Relaxed structures: SrTl2Se2O8

In SrTl2Se2O8, every Sr atom was replaced by Ca or Ba. Each began in the structure of SrTl2Se2O8, and the atoms and the lattice relaxed within its symmetry.

SrTl2Se2O8 (R-3m), unstable to distortion according to a learned potential, relaxed in PBEsol (our DFT code):
{"group": "R-3m", "cell": {"a": 5.723, "c": 22.134}, "sites": [["O", "6c", 0, 0, 0.321], ["O", "18h", 0.0166, 0.5083, 0.2462], ["Se", "6c", 0, 0, 0.3957], ["Sr", "3a", 0, 0, 0], ["Tl", "6c", 0, 0, 0.2016]]}

SrTl2Se2O8 (R-3m), unstable to distortion according to a learned potential, relaxed in r2SCAN (our DFT code):
{"group": "R-3m", "cell": {"a": 5.749, "c": 22.286}, "sites": [["O", "6c", 0, 0, 0.3216], ["O", "18h", 0.0201, 0.5101, 0.2469], ["Se", "6c", 0, 0, 0.3954], ["Sr", "3a", 0, 0, 0], ["Tl", "6c", 0, 0, 0.2017]]}

SrTl2Se2O8 (R-3m), unstable to distortion according to a learned potential, relaxed in SOGGA (VASP):
{"group": "R-3m", "cell": {"a": 5.71, "c": 22.039}, "sites": [["O", "6c", 0, 0, 0.3209], ["O", "18h", 0.0146, 0.5073, 0.2453], ["Se", "6c", 0, 0, 0.3963], ["Sr", "3a", 0, 0, 0], ["Tl", "6c", 0, 0, 0.2008]]}

SrTl2Se2O8 (R-3m), unstable to distortion according to a learned potential, relaxed in HISS+SOC (our DFT code):
{"group": "R-3m", "cell": {"a": 5.794, "c": 22.415}, "sites": [["O", "6c", 0, 0, 0.3205], ["O", "18h", 0.027, 0.5135, 0.2502], ["Se", "6c", 0, 0, 0.3928], ["Sr", "3a", 0, 0, 0], ["Tl", "6c", 0, 0, 0.2047]]}

CaTl2Se2O8 (R-3m), unstable to distortion according to a learned potential, relaxed in PBEsol (our DFT code):
{"group": "R-3m", "cell": {"a": 5.642, "c": 22.05}, "sites": [["Ca", "3a", 0, 0, 0], ["O", "6c", 0, 0, 0.3158], ["O", "18h", 0.0114, 0.5057, 0.2516], ["Se", "6c", 0, 0, 0.3904], ["Tl", "6c", 0, 0, 0.201]]}

CaTl2Se2O8 (R-3m), unstable to distortion according to a learned potential, relaxed in r2SCAN (our DFT code):
{"group": "R-3m", "cell": {"a": 5.664, "c": 22.256}, "sites": [["Ca", "3a", 0, 0, 0], ["O", "6c", 0, 0, 0.3163], ["O", "18h", 0.0147, 0.5074, 0.2527], ["Se", "6c", 0, 0, 0.3897], ["Tl", "6c", 0, 0, 0.2018]]}

CaTl2Se2O8 (R-3m), unstable to distortion according to a learned potential, relaxed in SOGGA (VASP):
{"group": "R-3m", "cell": {"a": 5.631, "c": 21.92}, "sites": [["Ca", "3a", 0, 0, 0], ["O", "6c", 0, 0, 0.3156], ["O", "18h", 0.0094, 0.5047, 0.2506], ["Se", "6c", 0, 0, 0.3911], ["Tl", "6c", 0, 0, 0.2]]}

CaTl2Se2O8 (R-3m), unstable to distortion according to a learned potential, relaxed in HISS+SOC (our DFT code):
{"group": "R-3m", "cell": {"a": 5.699, "c": 22.632}, "sites": [["Ca", "3a", 0, 0, 0], ["O", "6c", 0, 0, 0.3156], ["O", "18h", 0.0213, 0.5106, 0.2565], ["Se", "6c", 0, 0, 0.387], ["Tl", "6c", 0, 0, 0.2062]]}

BaTl2Se2O8 (R-3m), relaxed in PBEsol (our DFT code):
{"group": "R-3m", "cell": {"a": 5.804, "c": 22.364}, "sites": [["Ba", "3a", 0, 0, 0], ["O", "6c", 0, 0, 0.3272], ["O", "18h", 0.0214, 0.5107, 0.2405], ["Se", "6c", 0, 0, 0.4015], ["Tl", "6c", 0, 0, 0.2019]]}

BaTl2Se2O8 (R-3m), relaxed in r2SCAN (our DFT code):
{"group": "R-3m", "cell": {"a": 5.84, "c": 22.489}, "sites": [["Ba", "3a", 0, 0, 0], ["O", "6c", 0, 0, 0.3282], ["O", "18h", 0.0254, 0.5127, 0.2406], ["Se", "6c", 0, 0, 0.4017], ["Tl", "6c", 0, 0, 0.2015]]}

BaTl2Se2O8 (R-3m), relaxed in SOGGA (VASP):
{"group": "R-3m", "cell": {"a": 5.785, "c": 22.281}, "sites": [["Ba", "3a", 0, 0, 0], ["O", "6c", 0, 0, 0.3269], ["O", "18h", 0.0191, 0.5095, 0.2399], ["Se", "6c", 0, 0, 0.4018], ["Tl", "6c", 0, 0, 0.2013]]}

BaTl2Se2O8 (R-3m), relaxed in HISS+SOC (our DFT code):
{"group": "R-3m", "cell": {"a": 5.89, "c": 22.47}, "sites": [["Ba", "3a", 0, 0, 0], ["O", "6c", 0, 0, 0.3271], ["O", "18h", 0.0323, 0.5161, 0.2434], ["Se", "6c", 0, 0, 0.3994], ["Tl", "6c", 0, 0, 0.2036]]}

CaTl2Se2O8 (R-3m), held on the lattice of SrTl2Se2O8, relaxed in HSE06 (our DFT code):
{"group": "R-3m", "cell": {"a": 5.83, "c": 22.771}, "sites": [["Ca", "3a", 0, 0, 0], ["O", "6c", 0, 0, 0.3148], ["O", "18h", 0.0247, 0.5123, 0.2573], ["Se", "6c", 0, 0, 0.3862], ["Tl", "6c", 0, 0, 0.2066]]}

CaTl2Se2O8 (R-3m), held on the lattice of SrTl2Se2O8, relaxed in PBEsol (our DFT code):
{"group": "R-3m", "cell": {"a": 5.723, "c": 22.134}, "sites": [["Ca", "3a", 0, 0, 0], ["O", "6c", 0, 0, 0.3151], ["O", "18h", 0.0152, 0.5076, 0.2528], ["Se", "6c", 0, 0, 0.3894], ["Tl", "6c", 0, 0, 0.2021]]}

CaTl2Se2O8 (R-3m), held on the lattice of SrTl2Se2O8, relaxed in r2SCAN (our DFT code):
{"group": "R-3m", "cell": {"a": 5.749, "c": 22.288}, "sites": [["Ca", "3a", 0, 0, 0], ["O", "6c", 0, 0, 0.3154], ["O", "18h", 0.0187, 0.5094, 0.2539], ["Se", "6c", 0, 0, 0.3888], ["Tl", "6c", 0, 0, 0.2027]]}

CaTl2Se2O8 (R-3m), held on the lattice of SrTl2Se2O8, relaxed in SOGGA (VASP):
{"group": "R-3m", "cell": {"a": 5.71, "c": 22.039}, "sites": [["Ca", "3a", 0, 0, 0], ["O", "6c", 0, 0, 0.315], ["O", "18h", 0.0132, 0.5066, 0.2519], ["Se", "6c", 0, 0, 0.39], ["Tl", "6c", 0, 0, 0.2013]]}

CaTl2Se2O8 (R-3m), held on the lattice of SrTl2Se2O8, relaxed in HISS+SOC (our DFT code):
{"group": "R-3m", "cell": {"a": 5.794, "c": 22.427}, "sites": [["Ca", "3a", 0, 0, 0], ["O", "6c", 0, 0, 0.3143], ["O", "18h", 0.0257, 0.5129, 0.2572], ["Se", "6c", 0, 0, 0.3862], ["Tl", "6c", 0, 0, 0.2055]]}
